Relaxed point defects in Ta5N6 (P63/mcm)

Each is one defect in a periodic cell, named by the atoms that it adds and removes. Nearby atoms may have rearranged, and its site needn't be the most stable one. Unless it was free, the lattice is the bulk crystal's, which may come from another functional.

Pt in place of one Ta atom (N48PtTa39), relaxed in r2SCAN:
88
Lattice="-10.3705 0 0 5.1852 -8.9811 0 0 0 10.4211" pbc="T T T"
Ta -2.801 -7.364 0
Ta 2.801 -7.364 0
Ta 0 -6.063 0
Pt -5.185 -5.987 0
Ta -5.185 -3.234 0
Ta 0 -2.994 0
Ta -7.712 -1.459 0
Ta -2.658 -1.459 0
N -1.791 -8.978 1.263
N 3.414 -8.958 1.255
N 0.898 -7.432 1.263
N -1.727 -6.037 1.255
N 0.795 -4.498 1.256
N -6.872 -2.968 1.255
N -1.701 -2.93 1.256
N -9.465 -1.552 1.256
N -4.293 -1.553 1.263
N -4.23 -7.524 1.393
N 3.377 -6.046 1.393
N -4.332 -4.392 1.393
Ta 1.676 -8.962 2.609
Ta -6.022 -7.526 2.634
Ta -0.855 -7.539 2.609
Ta -3.434 -5.943 2.634
Ta -6.099 -4.493 2.634
Ta -0.921 -4.489 2.61
Ta 1.755 -3.044 2.61
Ta -6.007 -1.461 2.609
Ta -0.834 -1.449 2.61
Ta 1.701 -5.942 2.652
Ta -3.404 -2.992 2.652
Ta -8.667 -0.046 2.652
N -4.299 -7.471 3.966
N 0.86 -7.458 3.962
N -1.709 -6.023 3.957
N 3.457 -6.013 3.966
N -4.343 -4.478 3.966
N 0.804 -4.478 3.956
N -6.893 -2.959 3.957
N -1.688 -2.948 3.956
N 0.883 -1.555 3.956
N -4.297 -1.506 3.962
N -6.934 -0.017 3.962
N -1.769 0 3.957
Ta -2.605 -7.477 5.211
Ta 2.605 -7.477 5.211
Ta -5.185 -5.987 5.211
Ta 0 -6.004 5.211
Ta -5.185 -3.008 5.211
Ta 0 -2.994 5.211
Ta -7.764 -1.489 5.211
Ta -2.607 -1.489 5.211
N -0.86 -7.458 6.459
N 4.299 -7.471 6.455
N -3.457 -6.013 6.455
N 1.709 -6.023 6.464
N -6.027 -4.478 6.455
N -0.804 -4.478 6.465
N -3.477 -2.959 6.464
N 1.688 -2.948 6.465
N -0.883 -1.555 6.465
N -6.074 -1.506 6.459
N -8.602 0 6.464
N -3.437 -0.017 6.459
Ta -1.676 -8.962 7.812
Ta -4.348 -7.526 7.787
Ta 0.855 -7.539 7.812
Ta -6.936 -5.943 7.787
Ta -1.701 -5.942 7.769
Ta -4.271 -4.493 7.787
Ta 0.921 -4.489 7.811
Ta -6.966 -2.992 7.769
Ta -1.755 -3.044 7.811
Ta -4.364 -1.461 7.812
Ta 0.834 -1.449 7.811
Ta -1.703 -0.046 7.769
N 4.23 -7.524 9.028
N -3.377 -6.046 9.028
N -6.038 -4.392 9.028
N -3.414 -8.958 9.166
N 1.791 -8.978 9.158
N -0.898 -7.432 9.158
N 1.727 -6.037 9.166
N -0.795 -4.498 9.165
N -3.499 -2.968 9.166
N -8.67 -2.93 9.165
N -6.078 -1.553 9.158
N -0.905 -1.552 9.165

Pt in place of one N atom (N47PtTa40), relaxed in r2SCAN:
88
Lattice="-10.3705 0 0 5.1852 -8.9811 0 0 0 10.4211" pbc="T T T"
Ta 2.637 -7.466 0.009
Ta -0.001 -6 0.044
Ta -5.187 -2.981 0.044
Ta -2.549 -1.515 0.009
N -4.291 -7.448 1.242
N -9.476 -1.533 1.242
N 0.899 -7.448 1.273
N -6.888 -6.013 1.281
N -1.697 -6.034 1.265
N -4.355 -4.488 1.265
N 0.83 -4.493 1.265
N -1.702 -2.968 1.281
N -6.882 -2.947 1.265
N -4.286 -1.534 1.273
N -6.936 0 1.278
N -1.769 0 1.272
Ta -6.023 -7.52 2.599
Ta -0.831 -7.526 2.614
Ta -3.417 -5.939 2.577
Ta 1.76 -5.94 2.614
Ta -6.085 -4.493 2.607
Ta -0.9 -4.488 2.607
Ta -8.602 -3.042 2.577
Ta -3.425 -3.041 2.614
Ta -6.016 -1.455 2.614
Ta -0.838 -1.461 2.599
Ta -8.679 0 2.579
Ta -3.498 0 2.613
N -4.286 -7.397 3.883
N 0.879 -7.448 3.947
N -1.694 -6.029 3.94
N -4.354 -4.492 3.944
N 0.831 -4.489 3.944
N -6.879 -2.952 3.94
N 0.899 -1.584 3.883
N -4.306 -1.533 3.947
N -6.949 0 3.937
N -6.881 -6.018 3.96
N -1.695 -2.963 3.96
N -1.77 0 3.96
Ta 2.566 -7.455 5.195
Ta -5.127 -5.978 5.202
Ta -0.012 -5.991 5.226
Ta -5.198 -2.99 5.226
Ta 0.058 -3.003 5.202
Ta -2.619 -1.526 5.195
Ta -2.495 -7.506 5.272
Ta -7.681 -1.475 5.272
Pt -9.674 0 5.813
N -0.813 -7.443 6.502
N 4.237 -7.388 6.486
N -3.479 -6.005 6.503
N 1.717 -6.021 6.497
N -5.988 -4.496 6.491
N -0.802 -4.485 6.491
N -3.468 -2.96 6.497
N 1.707 -2.976 6.503
N -0.948 -1.594 6.486
N -5.998 -1.538 6.502
N -3.383 0 6.486
Ta -6.8 0 7.749
Ta 0.867 -7.525 7.839
Ta -6.943 -5.93 7.842
Ta -1.738 -5.939 7.825
Ta -4.259 -4.477 7.836
Ta 0.926 -4.505 7.836
Ta -1.758 -3.051 7.842
Ta -6.923 -3.042 7.825
Ta -4.318 -1.456 7.839
Ta -4.366 -7.458 7.907
Ta 0.819 -1.523 7.907
Ta -1.685 0 7.857
N -8.597 0 9.063
N 4.291 -7.465 9.174
N -0.875 -7.438 9.167
N -3.435 -5.973 9.192
N 1.716 -6.028 9.187
N -5.993 -4.476 9.178
N -0.807 -4.505 9.178
N -8.62 -3.008 9.192
N -3.469 -2.953 9.187
N -6.061 -1.543 9.167
N -0.895 -1.516 9.174
N -3.398 0 9.179
Ta -2.579 -7.536 10.376
Ta -5.171 -5.999 10.407
Ta 0.014 -2.982 10.407
Ta -7.764 -1.445 10.376
